Relaxed structures from a DFT study of interstitial H in amorphous Ga-Zn oxide (Ga:Zn = 5:1)

They can include metastable forms and reference structures, such as a clean host or a free molecule. Learned potentials proposed many of the starting structures, and made any amorphous part.

A periodic cell (Ga60HO102Zn12, charge +1), relaxed in r2SCAN:
175
Lattice="12.7802 0 0 0 12.7802 0 0 0 12.7802" pbc="T T T"
O 9.952 12.513 0.081
O 0.737 2.681 0.23
Ga 9.242 10.737 0.221
O 3.138 1.54 0.418
O 0.243 9.912 0.418
Ga 0.536 8.076 0.465
Ga 5.026 8.56 0.54
O 5.76 12.623 0.534
O 10.963 4.521 0.585
Zn 8.213 7.375 0.598
Ga 1.188 11.391 0.714
Ga 11.8 2.866 0.849
O 6.847 4.039 0.871
O 2.628 4.861 0.85
O 9.436 9.054 0.939
Ga 3.971 12.757 0.88
O 8.472 1.577 1.129
O 4.58 6.961 1.237
Ga 5.767 5.493 1.341
O 2.036 7.791 1.435
Zn 2.312 3.079 1.483
O 12.013 7.297 1.54
O 8.231 11.64 1.79
Ga 9.638 0.273 1.974
O 11.185 1.528 2.023
Ga 3.127 6.162 2.043
Ga 7.618 2.911 2.057
Ga 10.464 8.186 2.141
O 5.324 9.467 2.136
Ga 6.68 12.736 2.122
Ga 11.434 5.554 2.231
O 7.13 6.549 2.186
O 1.123 12.482 2.179
O 9.735 6.467 2.311
O 12.407 3.931 2.481
O 10.913 11.683 2.49
O 3.865 12.281 2.627
O 6.347 1.71 2.748
O 4.573 5.006 2.748
Ga 12.27 0.119 2.877
O 8.783 3.931 3.051
Zn 6.239 8.043 3.247
Ga 1.843 8.4 3.163
Ga 4.409 10.6 3.26
O 2.159 2.457 3.402
Ga 8.354 5.739 3.432
Zn 2.419 0.374 3.597
O 2.29 6.621 3.622
O 2.682 9.944 3.617
Zn 7.895 10.644 3.551
O 9.122 0.985 3.675
Zn 10.084 2.662 3.744
O 6.304 11.769 3.671
O 10.572 8.933 3.845
Ga 0.265 3.023 3.945
O 7.845 8.828 3.97
O 11.723 6.08 4.137
Ga 10.807 10.793 4.132
O 0.407 8.866 4.158
O 12.619 1.268 4.271
Ga 5.704 1.846 4.474
Ga 5.132 5.262 4.5
O 5.082 7.194 4.58
O 4.737 3.347 4.729
O 12.359 11.552 4.685
O 6.948 5.101 4.792
Ga 11.948 7.773 4.88
Ga 2.901 3.275 4.978
O 4.92 10.131 5.048
O 9.253 11.25 4.956
O 4.56 0.526 5.082
O 11.237 3.461 5.07
O 1.138 4.254 5.092
O 9.007 6.57 5.083
Zn 1.275 10.474 5.057
Ga 8.648 0.352 5.342
Ga 9.039 8.445 5.329
Ga 2.106 6.234 5.376
O 1.872 12.468 5.414
O 7.231 1.881 5.515
Ga 5.588 11.801 5.606
Ga 12.209 5.074 5.66
Ga 4.433 8.47 5.729
Ga 0.021 0.218 5.888
O 3.504 5.1 5.889
O 0.457 6.704 6.122
O 2.7 7.904 6.084
Ga 7.961 5.653 6.268
O 10.785 8.272 6.271
O 7.277 12.176 6.301
O 9.935 1.066 6.477
O 2.839 2.213 6.479
Ga 3.237 0.35 6.552
O 12.734 1.892 6.817
Ga 11.026 2.725 6.823
O 8.163 9.155 6.879
Ga 7.183 2.866 7.021
O 0.788 9.868 6.971
O 8.547 4.148 7.141
O 4.525 11.956 7.223
O 11.698 4.534 7.377
Ga 1.358 8.17 7.381
O 5.066 8.417 7.424
Ga 7.993 10.936 7.415
O 11.876 12.205 7.376
O 5.688 3.906 7.589
Ga 3.869 4.39 7.603
O 7.191 6.613 7.66
Ga 1.414 2.186 7.873
O 2.03 0.412 8.068
Ga 11.047 8.054 8.082
Ga 6.848 8.499 8.134
Ga 10.393 0.303 8.216
Ga 12.481 10.709 8.201
O 2.303 3.811 8.354
O 6.577 10.464 8.543
O 7.688 2.122 8.607
O 10.422 2.29 8.568
O 0.007 7.565 8.572
O 9.187 11.657 8.628
Ga 6.244 5.388 8.704
O 4.43 5.778 8.772
O 10.255 6.627 8.903
Ga 4.255 7.641 8.917
O 2.462 7.952 8.943
O 11.025 9.699 8.878
Ga 11.62 5.37 9.034
Ga 5.099 11.525 8.95
Zn 8.903 3.655 9.156
Ga 2.014 12.212 9.605
O 0.429 2.542 9.657
O 8.34 8.727 9.742
O 3.407 10.983 9.68
O 5.868 7.976 9.78
O 0.598 11.035 9.799
O 5.327 0.331 9.871
O 11.208 0.397 9.975
Ga 6.724 1.489 9.966
O 7.453 5.034 10.004
O 0.46 5.42 10.011
Ga 9.506 10.303 9.979
Ga 1.538 3.951 10.054
Zn 8.704 6.796 10.108
Ga 1.216 7.134 10.119
Ga 11.435 2.321 10.153
O 10.667 4.252 10.239
O 2.446 0.836 10.722
O 5.771 2.74 10.936
Ga 6.836 9.195 10.946
Zn 4.041 1.924 11.014
O 7.939 0.676 11.085
O 2.966 3.657 11.1
Zn 12.545 9.831 11.14
O 5.595 10.63 11.09
O 2.749 6.614 11.241
O 0.275 7.996 11.425
Ga 3.784 10.447 11.403
O 10.78 10.614 11.382
O 8.181 10.61 11.473
O 8.557 3.394 11.643
H 3.143 7.486 11.614
Ga 11.339 12.442 11.631
Ga 6.753 4.116 11.69
Zn 6.745 12.068 11.708
Ga 9.865 4.728 11.934
O 9.038 6.343 11.948
O 10.928 2.048 11.979
Ga 3.543 5.127 12.027
O 3.708 8.797 12.069
Ga 1.488 1.254 12.208
Ga 9.058 1.626 12.165
O 5.355 5.304 12.168
O 0.285 12.594 12.32
O 6.709 8.352 12.579
O 2.93 11.475 12.743

A periodic cell (Ga60HO102Zn12, charge +1), relaxed in HSE06:
175
Lattice="12.7802 0 0 0 12.7802 0 0 0 12.7802" pbc="T T T"
O 9.957 12.501 0.09
O 0.731 2.664 0.237
Ga 9.234 10.741 0.231
O 3.135 1.526 0.414
O 0.255 9.908 0.406
Ga 0.526 8.072 0.463
Ga 5.026 8.552 0.538
O 5.753 12.62 0.547
O 10.969 4.522 0.579
Zn 8.216 7.386 0.585
Ga 1.185 11.39 0.703
Ga 11.796 2.868 0.848
O 6.826 4.029 0.875
O 2.636 4.859 0.858
O 9.439 9.062 0.95
Ga 3.965 12.747 0.884
O 8.488 1.588 1.133
O 4.568 6.949 1.212
Ga 5.763 5.492 1.34
O 2.012 7.778 1.446
Zn 2.307 3.073 1.476
O 12.001 7.298 1.534
O 8.229 11.652 1.795
Ga 9.636 0.279 1.979
O 11.187 1.526 2.014
Ga 3.126 6.165 2.043
Ga 7.609 2.906 2.052
Ga 10.46 8.184 2.149
O 5.305 9.447 2.141
Ga 6.669 12.725 2.131
Ga 11.433 5.557 2.23
O 7.13 6.548 2.178
O 1.109 12.47 2.17
O 9.738 6.465 2.321
O 12.388 3.927 2.486
O 10.91 11.695 2.504
O 3.85 12.263 2.624
O 6.359 1.698 2.76
O 4.576 5.025 2.75
Ga 12.264 0.129 2.864
O 8.761 3.933 3.051
Ga 1.838 8.392 3.168
Zn 6.246 8.042 3.254
Ga 4.402 10.589 3.262
O 2.151 2.455 3.398
Ga 8.347 5.74 3.428
Zn 2.404 0.367 3.589
O 2.306 6.624 3.63
O 2.678 9.93 3.622
Zn 7.899 10.653 3.565
O 9.124 0.989 3.683
O 6.286 11.748 3.664
Zn 10.065 2.677 3.753
O 10.576 8.937 3.846
Ga 0.26 3.016 3.94
O 7.848 8.834 3.981
O 11.72 6.074 4.142
Ga 10.814 10.793 4.134
O 0.407 8.845 4.167
O 12.623 1.26 4.264
Ga 5.704 1.854 4.48
Ga 5.126 5.266 4.498
O 5.085 7.196 4.588
O 4.726 3.35 4.709
O 12.361 11.543 4.695
O 6.937 5.109 4.791
Ga 11.947 7.76 4.886
Ga 2.894 3.269 4.973
O 9.263 11.258 4.95
O 4.569 0.529 5.082
O 11.241 3.449 5.076
O 1.136 4.243 5.082
O 8.988 6.571 5.081
O 4.904 10.135 5.054
Zn 1.27 10.467 5.055
Ga 8.657 0.35 5.346
Ga 9.037 8.44 5.335
Ga 2.109 6.238 5.379
O 1.873 12.469 5.413
O 7.219 1.876 5.533
Ga 5.586 11.802 5.602
Ga 12.219 5.065 5.656
Ga 4.436 8.471 5.73
Ga 0.028 0.211 5.882
O 3.498 5.096 5.889
O 0.462 6.689 6.121
O 2.706 7.898 6.096
Ga 7.946 5.656 6.264
O 10.783 8.254 6.271
O 7.283 12.159 6.283
Ga 3.239 0.351 6.543
O 9.936 1.062 6.485
O 2.837 2.207 6.467
O 12.747 1.883 6.812
Ga 11.046 2.713 6.825
O 8.164 9.159 6.882
Ga 7.176 2.868 7.03
O 0.801 9.875 6.976
O 8.524 4.158 7.144
O 4.531 11.969 7.219
O 11.696 4.529 7.371
Ga 1.38 8.187 7.39
O 5.072 8.416 7.42
Ga 7.99 10.937 7.418
O 11.886 12.208 7.38
O 5.685 3.911 7.591
Ga 3.874 4.402 7.601
O 7.191 6.616 7.661
Ga 1.425 2.179 7.867
O 2.045 0.415 8.069
Ga 11.069 8.056 8.079
Ga 6.848 8.504 8.131
Ga 10.4 0.297 8.215
Ga 12.488 10.712 8.2
O 2.327 3.789 8.357
O 6.572 10.467 8.536
O 7.676 2.135 8.617
O 10.428 2.286 8.562
O 0.03 7.593 8.566
O 9.192 11.652 8.624
Ga 6.251 5.388 8.701
O 4.441 5.785 8.764
O 10.285 6.633 8.909
Ga 4.267 7.642 8.912
O 2.478 7.954 8.949
O 11.03 9.702 8.864
Ga 5.101 11.533 8.943
Ga 11.618 5.351 9.031
Zn 8.901 3.66 9.145
O 0.421 2.555 9.643
Ga 2.023 12.218 9.603
O 8.345 8.738 9.749
O 3.419 10.996 9.687
O 5.875 7.989 9.772
O 0.611 11.038 9.791
O 5.347 0.321 9.874
O 11.202 0.4 9.978
Ga 6.724 1.492 9.975
Ga 1.538 3.953 10.04
O 7.449 5.034 10.005
O 0.467 5.425 9.979
Ga 9.511 10.304 9.978
Ga 11.434 2.316 10.148
Zn 8.723 6.806 10.106
Ga 1.218 7.139 10.114
O 10.662 4.247 10.237
O 2.435 0.846 10.719
O 5.767 2.738 10.94
Ga 6.839 9.202 10.946
Zn 4.026 1.949 11.03
O 7.936 0.691 11.1
O 2.949 3.676 11.106
Zn 12.549 9.83 11.134
O 5.6 10.627 11.099
O 2.744 6.621 11.247
O 0.279 7.992 11.423
Ga 3.793 10.449 11.404
O 10.784 10.618 11.367
O 8.186 10.613 11.48
H 3.136 7.485 11.615
Ga 11.331 12.44 11.631
O 8.552 3.409 11.662
Ga 6.745 4.113 11.692
Zn 6.742 12.072 11.711
Ga 9.867 4.73 11.933
O 9.055 6.348 11.943
O 10.919 2.053 11.972
Ga 3.538 5.138 12.034
O 3.713 8.805 12.071
Ga 1.485 1.244 12.211
Ga 9.056 1.642 12.169
O 5.35 5.293 12.17
O 0.279 12.591 12.313
O 6.706 8.355 12.574
O 2.926 11.477 12.735

A periodic cell (Ga60O102Zn12), relaxed in r2SCAN:
174
Lattice="12.7802 0 0 0 12.7802 0 0 0 12.7802" pbc="T T T"
O 9.965 12.522 0.064
O 0.725 2.698 0.189
Ga 9.283 10.736 0.241
Ga 0.507 8.015 0.435
Ga 5.079 8.511 0.409
O 0.29 9.863 0.379
O 3.051 1.436 0.552
O 10.914 4.47 0.587
Zn 8.282 7.33 0.594
O 5.802 12.732 0.558
Ga 1.228 11.347 0.691
Ga 11.798 2.829 0.84
O 6.883 4.125 0.804
O 2.605 4.84 0.863
O 9.475 9.053 0.943
Ga 4.005 12.702 0.865
O 8.466 1.591 1.136
O 4.553 6.976 1.195
Ga 5.749 5.526 1.301
O 2.008 7.741 1.415
Zn 2.279 3.054 1.502
O 12.007 7.265 1.559
O 8.24 11.657 1.755
O 11.253 1.416 1.935
Ga 9.671 0.277 1.976
Ga 7.607 2.979 1.999
Ga 3.118 6.161 2.04
O 5.284 9.479 2.006
Ga 6.737 0.081 2.138
Ga 11.375 5.505 2.223
O 7.09 6.58 2.181
Ga 10.47 8.176 2.164
O 1.159 12.361 2.208
O 9.678 6.476 2.256
O 12.384 3.882 2.458
O 10.9 11.632 2.502
O 3.936 12.212 2.62
O 6.305 1.848 2.716
O 4.577 5.034 2.725
Ga 12.294 0.044 2.838
O 8.732 3.981 3.055
Ga 1.704 8.311 3.14
Ga 4.22 10.464 3.126
Zn 6.196 8.085 3.201
O 2.148 2.404 3.391
Ga 8.305 5.799 3.437
O 2.541 9.875 3.533
Zn 7.911 10.663 3.5
Zn 2.48 0.369 3.567
O 9.112 0.973 3.678
O 2.26 6.587 3.651
O 6.599 12.062 3.797
Zn 9.877 2.695 3.909
Ga 0.222 2.928 3.9
O 10.518 8.904 3.867
O 7.778 8.869 3.977
O 11.598 6.004 4.1
O 12.577 1.188 4.247
O 0.335 8.791 4.203
Ga 10.8 10.754 4.157
Ga 5.67 1.933 4.454
Ga 5.074 5.314 4.498
O 5.011 7.247 4.534
O 12.361 11.476 4.707
O 4.662 3.419 4.752
O 6.895 5.152 4.791
O 4.912 10.192 4.845
Ga 11.893 7.669 4.923
O 4.531 0.584 5.015
Ga 2.824 3.294 4.999
O 9.246 11.211 4.976
O 11.196 3.385 5.061
O 1.073 4.122 5.062
O 8.953 6.628 5.079
Zn 1.261 10.424 5.055
Ga 8.576 0.288 5.329
Ga 8.984 8.507 5.359
O 1.873 12.443 5.367
O 7.185 1.925 5.513
Ga 2.067 6.378 5.46
Ga 5.605 11.848 5.471
Ga 12.2 4.982 5.608
Ga 4.469 8.551 5.717
Ga 0.034 0.174 5.864
O 3.42 5.182 5.941
O 0.345 6.573 6.061
O 2.666 8.038 6.101
Ga 7.913 5.698 6.266
O 10.776 8.286 6.295
O 2.778 2.177 6.448
O 7.241 12.177 6.383
Ga 3.219 0.342 6.499
O 9.885 1.028 6.46
O 12.734 1.838 6.813
Ga 11.021 2.646 6.814
O 8.085 9.171 6.905
Ga 7.124 2.93 7.013
O 8.513 4.191 7.128
O 1.01 10.094 7.058
O 4.511 11.919 7.094
O 11.653 4.443 7.341
O 4.995 8.722 7.379
O 11.858 12.187 7.355
Ga 7.956 10.923 7.488
O 5.673 4.023 7.583
O 7.155 6.679 7.639
Ga 1.773 8.543 7.648
Ga 3.867 4.572 7.672
Ga 1.425 2.181 7.859
O 2.063 0.405 8.074
Ga 11.255 8.054 8.059
Ga 6.631 8.515 8.082
Ga 10.38 0.267 8.199
Ga 12.528 10.762 8.235
O 2.363 3.794 8.374
O 0.265 7.738 8.481
O 7.661 2.147 8.574
O 10.407 2.223 8.565
O 9.22 11.618 8.648
Ga 6.239 5.502 8.736
O 6.601 10.494 8.714
Ga 5.087 11.551 8.807
O 4.455 5.874 8.887
O 10.419 6.664 8.912
O 11.133 9.685 8.906
Ga 11.588 5.248 8.994
Zn 8.877 3.643 9.134
O 2.607 8.174 9.239
O 0.439 2.556 9.623
Ga 2.058 12.194 9.598
O 5.287 0.381 9.717
O 3.485 11.004 9.657
O 5.919 7.961 9.833
O 8.447 8.74 9.802
O 0.652 11.029 9.837
Ga 6.735 1.464 9.936
O 0.417 5.411 9.911
O 11.264 0.344 9.963
Ga 1.557 3.984 10.045
O 7.474 5.059 9.994
Ga 9.58 10.273 9.994
Ga 11.454 2.264 10.126
Zn 8.818 6.847 10.086
Ga 1.237 7.111 10.09
Ga 4.116 7.443 10.064
O 10.626 4.192 10.208
O 2.488 0.758 10.766
Zn 4.062 1.875 10.775
O 5.776 2.727 10.895
O 2.785 6.316 10.944
Ga 6.927 9.217 10.94
O 7.934 0.659 11.066
Zn 12.575 9.77 11.111
O 2.897 3.483 11.158
O 5.659 10.611 11.323
O 0.243 7.907 11.409
Ga 3.849 10.405 11.354
O 10.837 10.599 11.405
O 8.239 10.627 11.493
O 8.536 3.359 11.621
Ga 6.738 4.129 11.63
Ga 11.383 12.425 11.64
O 3.889 8.633 11.746
Zn 6.817 12.05 11.797
O 10.924 2.032 11.946
Ga 9.85 4.68 11.908
O 9.107 6.328 11.916
Ga 3.485 5.011 12.017
O 5.3 5.291 12.113
Ga 1.522 1.268 12.216
Ga 9.062 1.599 12.155
O 0.323 12.587 12.344
O 6.787 8.281 12.549
O 3.004 11.332 12.768

A periodic cell (Ga60O102Zn12), relaxed in HSE06:
174
Lattice="12.7802 0 0 0 12.7802 0 0 0 12.7802" pbc="T T T"
O 9.976 12.511 0.07
O 0.722 2.685 0.188
Ga 9.282 10.741 0.253
Ga 0.496 8.009 0.433
Ga 5.076 8.505 0.415
O 0.306 9.856 0.365
O 3.046 1.422 0.552
O 10.922 4.476 0.58
Zn 8.281 7.347 0.579
O 5.798 12.72 0.58
Ga 1.233 11.342 0.677
Ga 11.798 2.834 0.834
O 6.861 4.114 0.81
O 2.618 4.835 0.861
Ga 4.002 12.697 0.876
O 9.481 9.062 0.956
O 8.488 1.604 1.138
O 4.542 6.969 1.178
Ga 5.743 5.525 1.301
O 1.985 7.723 1.423
Zn 2.28 3.047 1.492
O 11.993 7.263 1.555
O 8.247 11.673 1.762
O 11.266 1.404 1.907
Ga 9.675 0.289 1.981
Ga 7.598 2.974 1.993
Ga 3.113 6.16 2.035
O 5.264 9.464 2.015
Ga 6.733 0.068 2.155
Ga 11.372 5.505 2.221
O 7.087 6.582 2.171
Ga 10.463 8.169 2.173
O 1.148 12.341 2.199
O 9.677 6.472 2.266
O 12.365 3.875 2.459
O 10.9 11.644 2.519
O 3.914 12.196 2.623
O 6.322 1.833 2.732
O 4.576 5.049 2.724
Ga 12.292 0.055 2.812
O 8.699 3.985 3.062
Ga 1.705 8.301 3.144
Ga 4.216 10.458 3.138
Zn 6.198 8.085 3.211
O 2.135 2.398 3.384
Ga 8.292 5.804 3.433
O 2.543 9.855 3.546
Zn 7.925 10.666 3.512
Zn 2.458 0.359 3.561
O 9.111 0.979 3.688
O 2.272 6.585 3.653
O 6.572 12.025 3.786
Ga 0.21 2.915 3.893
O 10.52 8.905 3.868
Zn 9.817 2.722 3.962
O 7.784 8.87 3.984
O 11.593 5.993 4.103
O 12.577 1.173 4.237
O 0.332 8.769 4.2
Ga 10.814 10.75 4.158
Ga 5.671 1.943 4.463
Ga 5.062 5.318 4.495
O 5.007 7.249 4.541
O 4.646 3.422 4.729
O 12.364 11.456 4.734
O 6.878 5.167 4.791
Ga 11.894 7.653 4.925
O 4.899 10.193 4.857
O 4.544 0.587 5.017
Ga 2.813 3.281 4.988
O 9.261 11.214 4.97
O 11.192 3.373 5.071
O 1.065 4.103 5.051
O 8.934 6.625 5.078
Zn 1.256 10.408 5.059
Ga 8.604 0.275 5.336
Ga 8.983 8.497 5.363
O 1.876 12.442 5.369
O 7.176 1.934 5.529
Ga 2.073 6.381 5.46
Ga 5.607 11.849 5.47
Ga 12.205 4.97 5.604
Ga 4.462 8.552 5.718
Ga 0.039 0.165 5.857
O 3.413 5.18 5.944
O 0.35 6.557 6.049
O 2.666 8.032 6.112
Ga 7.892 5.704 6.264
O 10.774 8.263 6.293
O 2.781 2.172 6.438
O 7.256 12.165 6.364
Ga 3.224 0.342 6.491
O 9.893 1.023 6.469
O 12.748 1.831 6.801
Ga 11.046 2.636 6.822
O 8.086 9.171 6.906
Ga 7.116 2.934 7.027
O 8.491 4.204 7.129
O 1.011 10.085 7.066
O 4.522 11.933 7.093
O 11.659 4.44 7.34
O 4.994 8.714 7.374
O 11.873 12.198 7.367
Ga 7.957 10.921 7.488
O 5.666 4.027 7.588
O 7.148 6.681 7.641
Ga 3.867 4.583 7.672
Ga 1.776 8.541 7.654
Ga 1.436 2.174 7.848
O 2.078 0.409 8.072
Ga 11.268 8.051 8.054
Ga 6.624 8.519 8.078
Ga 10.389 0.263 8.203
Ga 12.533 10.763 8.233
O 2.379 3.776 8.373
O 0.274 7.727 8.475
O 7.657 2.162 8.588
O 10.415 2.219 8.56
O 9.227 11.611 8.643
Ga 6.239 5.502 8.736
O 6.596 10.502 8.694
Ga 5.09 11.567 8.807
O 4.458 5.881 8.884
O 10.439 6.665 8.912
O 11.14 9.682 8.891
Ga 11.598 5.244 8.992
Zn 8.875 3.659 9.126
O 2.606 8.177 9.243
O 0.43 2.562 9.606
Ga 2.061 12.201 9.596
O 5.289 0.402 9.698
O 3.492 11.023 9.663
O 5.919 7.979 9.831
O 8.45 8.756 9.814
O 0.66 11.033 9.829
Ga 6.736 1.473 9.947
O 0.43 5.406 9.9
O 11.254 0.349 9.972
Ga 1.557 3.972 10.032
O 7.464 5.057 9.997
Ga 9.587 10.276 9.993
Ga 11.453 2.263 10.123
Zn 8.846 6.868 10.089
Ga 1.244 7.107 10.093
Ga 4.119 7.455 10.058
O 10.622 4.197 10.201
O 2.474 0.771 10.759
Zn 4.054 1.888 10.758
O 5.776 2.726 10.906
O 2.799 6.333 10.947
Ga 6.924 9.232 10.938
O 7.93 0.676 11.083
Zn 12.584 9.766 11.105
O 2.895 3.5 11.151
O 5.67 10.636 11.293
O 0.248 7.899 11.408
Ga 3.866 10.42 11.351
O 10.845 10.598 11.389
O 8.247 10.632 11.507
O 8.534 3.376 11.639
Ga 6.733 4.13 11.632
Ga 11.381 12.417 11.639
O 3.909 8.655 11.744
Zn 6.831 12.055 11.822
O 10.915 2.047 11.939
Ga 9.855 4.686 11.905
O 9.116 6.334 11.913
Ga 3.486 5.02 12.013
O 5.299 5.286 12.118
Ga 1.52 1.256 12.221
Ga 9.064 1.619 12.158
O 0.323 12.58 12.338
O 6.782 8.303 12.547
O 3.007 11.34 12.76

A periodic cell (Ga60HO102Zn12, charge +1), relaxed in r2SCAN:
175
Lattice="12.7802 0 0 0 12.7802 0 0 0 12.7802" pbc="T T T"
O 9.972 12.522 0.06
O 0.714 2.719 0.217
Ga 9.274 10.736 0.2
O 0.237 9.917 0.405
Ga 0.566 8.093 0.523
Ga 5.062 8.519 0.488
O 5.741 12.644 0.533
O 3.017 1.432 0.606
O 10.935 4.527 0.574
Zn 8.264 7.367 0.583
Ga 1.191 11.398 0.677
Ga 11.782 2.876 0.835
O 6.827 4.07 0.817
O 2.567 4.873 0.89
O 9.472 9.062 0.916
Ga 3.952 12.682 0.903
O 8.4 1.549 1.11
O 4.545 6.949 1.183
Ga 5.75 5.508 1.307
Zn 2.261 3.075 1.531
O 2.092 7.891 1.498
O 12.033 7.304 1.562
O 8.242 11.645 1.744
Ga 9.637 0.266 1.957
O 11.162 1.521 1.998
Ga 7.593 2.951 2.015
Ga 6.746 0.059 2.065
Ga 3.126 6.168 2.077
Ga 10.477 8.203 2.144
O 5.346 9.453 2.072
Ga 11.412 5.556 2.209
O 9.701 6.497 2.249
O 7.109 6.557 2.153
O 1.102 12.367 2.225
O 12.379 3.911 2.474
O 10.897 11.687 2.515
O 3.76 12.118 2.627
O 6.302 1.788 2.72
O 4.57 5.011 2.721
Ga 12.259 0.116 2.843
O 8.752 3.96 3.022
Zn 6.265 8.043 3.24
Ga 1.906 8.371 3.259
Ga 4.586 10.61 3.283
O 2.138 2.438 3.434
Ga 8.341 5.776 3.41
Zn 7.876 10.664 3.516
Zn 2.415 0.383 3.585
O 9.066 1.002 3.641
O 6.321 11.852 3.59
Zn 10.04 2.674 3.713
O 2.253 6.571 3.678
O 10.605 8.943 3.841
Ga 0.237 2.996 3.941
O 7.894 8.833 3.901
O 3.023 9.615 4.025
O 11.651 6.084 4.072
O 0.459 8.902 4.194
Ga 10.792 10.8 4.161
O 12.585 1.236 4.256
Ga 5.668 1.923 4.451
Ga 5.084 5.313 4.486
O 4.98 7.237 4.477
O 4.685 3.411 4.75
O 6.906 5.181 4.777
O 12.34 11.508 4.758
Ga 11.978 7.76 4.875
O 9.217 11.267 4.947
O 4.547 0.57 5.047
Ga 2.848 3.311 5.026
O 11.202 3.433 5.037
O 5.211 10.168 5.038
O 1.089 4.216 5.098
O 9.005 6.59 5.066
Zn 1.264 10.472 5.158
Ga 8.627 0.389 5.325
Ga 9.051 8.465 5.314
O 1.86 12.449 5.396
O 7.189 1.947 5.502
Ga 2.007 6.259 5.472
Ga 4.242 8.62 5.469
Ga 12.134 5.056 5.601
Ga 5.61 11.89 5.61
Ga 0.004 0.213 5.886
O 3.433 5.138 5.942
O 0.31 6.633 6.078
O 2.662 7.878 6.232
Ga 7.933 5.702 6.254
O 10.815 8.316 6.256
O 7.284 12.248 6.323
O 9.932 1.066 6.448
Ga 3.199 0.357 6.541
O 2.779 2.192 6.473
O 12.732 1.89 6.806
Ga 11.017 2.699 6.803
O 8.131 9.161 6.834
Ga 7.122 2.939 7.01
O 8.509 4.196 7.127
O 0.98 10.056 7.111
O 5.05 8.409 7.186
O 4.487 11.955 7.174
O 11.631 4.493 7.338
Ga 7.994 10.929 7.362
O 11.858 12.223 7.394
O 5.668 4.016 7.608
H 4.632 7.613 7.553
Ga 3.862 4.561 7.682
O 7.209 6.679 7.662
Ga 1.688 8.47 7.68
Ga 1.407 2.203 7.882
Ga 11.222 8.06 8.035
O 2.014 0.421 8.089
Ga 6.742 8.527 8.074
Ga 10.366 0.304 8.208
Ga 12.494 10.773 8.259
O 2.366 3.801 8.415
O 6.529 10.454 8.45
O 7.676 2.147 8.561
O 10.409 2.26 8.558
O 0.207 7.716 8.552
O 9.177 11.641 8.604
Ga 6.24 5.5 8.725
O 4.458 5.976 8.778
O 10.382 6.68 8.897
O 11.074 9.694 8.873
Ga 5.084 11.541 8.903
Ga 11.584 5.285 9.004
Zn 8.88 3.666 9.119
O 2.595 8.16 9.262
O 0.424 2.566 9.646
O 3.413 11.006 9.647
Ga 2.006 12.211 9.616
O 5.286 0.41 9.723
O 8.357 8.757 9.719
O 5.856 8.013 9.783
Ga 6.738 1.493 9.926
O 0.408 5.416 9.948
Ga 9.533 10.291 9.947
O 0.584 11.061 9.876
O 11.199 0.383 9.979
O 7.459 5.071 9.996
Ga 11.43 2.3 10.141
Ga 1.545 3.986 10.084
Zn 8.785 6.851 10.062
Ga 1.232 7.108 10.147
Ga 4.095 7.451 10.149
O 10.611 4.225 10.209
O 2.482 0.772 10.776
Zn 4.061 1.878 10.755
O 5.766 2.751 10.871
Ga 6.876 9.218 10.925
O 2.806 6.304 10.971
O 5.631 10.689 11.033
O 7.925 0.675 11.062
Zn 12.543 9.757 11.147
O 2.883 3.478 11.201
Ga 3.822 10.431 11.342
O 10.793 10.596 11.374
O 0.314 7.936 11.488
O 8.199 10.624 11.464
O 8.531 3.388 11.643
Ga 6.732 4.13 11.639
Ga 11.375 12.415 11.621
O 3.92 8.676 11.786
Zn 6.782 12.064 11.752
Ga 9.842 4.721 11.913
O 9.076 6.363 11.901
O 10.907 2.073 11.968
Ga 9.052 1.621 12.149
Ga 3.486 4.999 12.063
O 5.301 5.302 12.104
Ga 1.522 1.31 12.22
O 0.298 12.639 12.342
O 6.75 8.337 12.546
O 2.966 11.344 12.746
